Relaxed structures: Fm-3m Al(110) on Cmcm YGe(010)

3 cells of Al(110) on 2 of YGe(010), with [001] along [001]; the film is strained by +1.4% and −0.9% in the plane and +0.2% along its normal. The learned potential PET-MAD placed the film on the substrate, for up to three pairs of terminations. DFT then relaxed up to 6 Å on each side of the interface, with the rest of the substrate held and the rest of the film rigid, and the same atoms of each slab alone.

The interface (Al27Ge12Y12), relaxed in r2SCAN+rVV10:
51
Lattice="3.9422 0 0 0 8.5527 0 0 0 40.32" pbc="T T F"
Y 0.978 0.006 6.768
Y 0.978 4.282 6.768
Ge 2.949 2.143 7.206
Ge 2.949 6.419 7.206
Ge 0.981 2.14 9.059
Ge 0.981 6.416 9.059
Y 2.953 0.001 9.644
Y 2.953 4.277 9.644
Y 0.986 2.138 12.021
Y 0.986 6.414 12.021
Ge 2.957 0 12.595
Ge 2.957 4.276 12.595
Ge 0.986 0 14.404
Ge 0.986 4.276 14.404
Y 2.957 2.138 14.979
Y 2.957 6.414 14.979
Y 0.984 0.026 17.369
Y 0.984 4.247 17.367
Ge 2.955 6.413 17.846
Ge 2.956 2.137 17.997
Ge 0.984 6.412 19.591
Ge 0.984 2.135 19.863
Y 2.955 4.356 20.393
Y 2.955 8.468 20.396
Al 0.984 6.398 22.197
Al 0.985 0.729 22.531
Al 0.984 3.499 22.516
Al 2.956 2.118 23.736
Al 2.956 4.982 23.658
Al 2.956 7.802 23.666
Al 0.985 6.392 25.101
Al 0.985 0.654 25.218
Al 0.985 3.581 25.212
Al 2.956 2.118 26.543
Al 2.956 4.983 26.538
Al 2.956 7.803 26.539
Al 0.984 0.692 27.972
Al 0.984 3.543 27.972
Al 0.984 6.394 27.972
Al 2.954 2.115 29.406
Al 2.954 4.966 29.406
Al 2.954 7.817 29.406
Al 0.984 0.687 30.778
Al 0.984 3.538 30.778
Al 0.984 6.389 30.778
Al 2.956 2.105 32.251
Al 2.956 4.956 32.251
Al 2.956 7.807 32.251
Al 0.986 0.678 33.569
Al 0.986 3.529 33.569
Al 0.986 6.38 33.569

The strained slab of Fm-3m Al(110) alone (Al27), relaxed in r2SCAN+rVV10:
27
Lattice="3.9422 0 0 0 8.5527 0 0 0 25.6" pbc="T T F"
Al 0.988 0.693 7.159
Al 0.988 3.544 7.159
Al 0.988 6.395 7.159
Al 2.959 2.119 8.495
Al 2.959 4.97 8.495
Al 2.959 7.821 8.495
Al 0.988 0.694 9.965
Al 0.988 3.545 9.965
Al 0.988 6.396 9.965
Al 2.959 2.121 11.307
Al 2.959 4.972 11.307
Al 2.959 7.822 11.307
Al 0.988 0.698 12.792
Al 0.988 3.549 12.792
Al 0.988 6.4 12.792
Al 2.958 2.121 14.226
Al 2.958 4.972 14.226
Al 2.958 7.822 14.226
Al 0.988 0.693 15.598
Al 0.988 3.544 15.598
Al 0.988 6.395 15.598
Al 2.959 2.111 17.071
Al 2.959 4.962 17.071
Al 2.959 7.813 17.071
Al 0.989 0.684 18.389
Al 0.989 3.535 18.389
Al 0.989 6.386 18.389

The interface (Al27Ge12Y12), relaxed in r2SCAN+rVV10:
51
Lattice="3.9422 0 0 0 8.5527 0 0 0 40.32" pbc="T T F"
Ge 0.979 4.275 6.506
Ge 0.979 8.551 6.506
Y 2.95 2.137 6.735
Y 2.95 6.414 6.735
Y 0.985 4.274 9.326
Y 0.985 8.551 9.326
Ge 2.956 2.138 9.945
Ge 2.956 6.414 9.945
Ge 0.986 2.138 11.716
Ge 0.986 6.414 11.716
Y 2.957 0 12.291
Y 2.957 4.276 12.291
Y 0.986 2.138 14.675
Y 0.986 6.414 14.675
Ge 2.957 0 15.25
Ge 2.957 4.276 15.25
Ge 0.985 4.291 17.08
Ge 0.985 8.54 17.079
Y 2.957 2.14 17.538
Y 2.957 6.415 17.653
Ge 2.954 2.142 20.21
Y 0.983 0.07 20.319
Y 0.983 4.216 20.333
Ge 2.954 6.421 20.5
Al 2.955 2.162 22.603
Al 2.954 5.052 22.704
Al 2.954 7.818 22.7
Al 0.983 0.707 23.928
Al 0.983 3.614 23.93
Al 0.983 6.438 24.082
Al 2.954 2.162 25.392
Al 2.955 4.997 25.474
Al 2.954 7.882 25.472
Al 0.983 0.768 26.794
Al 0.983 3.562 26.795
Al 0.983 6.441 26.826
Al 2.954 2.166 28.239
Al 2.954 5.017 28.239
Al 2.954 7.868 28.239
Al 0.982 0.738 29.674
Al 0.982 3.589 29.674
Al 0.982 6.44 29.674
Al 2.954 2.161 31.045
Al 2.954 5.012 31.045
Al 2.954 7.862 31.045
Al 0.983 0.728 32.518
Al 0.983 3.579 32.518
Al 0.983 6.43 32.518
Al 2.955 2.152 33.837
Al 2.955 5.003 33.837
Al 2.955 7.854 33.837
